Relaxed structures: AgCo4MnSe8

In AgCo4MnSe8, a fraction x of the Se atoms was replaced by Te. Every composition used one cell of 14 atoms with 8 of these sites, and the atoms and the lattice relaxed.

AgCo4MnTe2Se6 (R3m), spin-polarized, relaxed in PBEsol (VASP):
{"group": "R3m", "cell": {"a": 7.323, "c": 17.157}, "sites": [["Ag", "3a", 0, 0, 0.0262], ["Co", "3a", 0, 0, 0.6252], ["Co", "9b", 0.168, 0.3359, 0.4583], ["Mn", "3a", 0, 0, 0.2262], ["Se", "9b", 0.0571, 0.5286, 0.3833], ["Se", "9b", 0.1881, 0.3762, 0.2006], ["Te", "3a", 0, 0, 0.3764], ["Te", "3a", 0, 0, 0.8695]]}

AgCo4MnTe5Se3 (Cm), spin-polarized, relaxed in PBEsol (VASP):
{"group": "Cm", "cell": {"a": 12.832, "b": 7.287, "c": 7.534, "beta": 125.15}, "sites": [["Ag", "2a", 0.4655, 0.5, 0.9548], ["Co", "2a", 0.126, 0.5, 0.3728], ["Co", "2a", 0.1312, 0.5, 0.8819], ["Co", "4b", 0.3746, 0.256, 0.3693], ["Mn", "2a", 0.2753, 0, 0.8022], ["Se", "2a", 0.3485, 0.5, 0.5459], ["Se", "2a", 0.3532, 0.5, 0.1428], ["Se", "2a", 0.3988, 0, 0.1906], ["Te", "2a", 0.3913, 0, 0.6141], ["Te", "4b", 0.1189, 0.2671, 0.6186], ["Te", "4b", 0.1366, 0.2748, 0.1346]]}

AgCo4MnTe7Se (R3m), spin-polarized, relaxed in PBEsol (VASP):
{"group": "R3m", "cell": {"a": 7.507, "c": 18.683}, "sites": [["Ag", "3a", 0, 0, 0.9868], ["Co", "3a", 0, 0, 0.6263], ["Co", "9b", 0.1706, 0.3412, 0.4599], ["Mn", "3a", 0, 0, 0.2551], ["Se", "3a", 0, 0, 0.8513], ["Te", "3a", 0, 0, 0.3929], ["Te", "9b", 0.0419, 0.5209, 0.3804], ["Te", "9b", 0.1827, 0.3654, 0.2055]]}

AgCo4MnTe8 (F-43m), spin-polarized, relaxed in PBEsol (VASP):
{"group": "F-43m", "cell": {"a": 10.765}, "sites": [["Ag", "4a", 0, 0, 0], ["Co", "16e", 0.1254, 0.1254, 0.3746], ["Mn", "4d", 0.25, 0.25, 0.75], ["Te", "16e", 0.1116, 0.1116, 0.6116], ["Te", "16e", 0.1425, 0.1425, 0.1425]]}
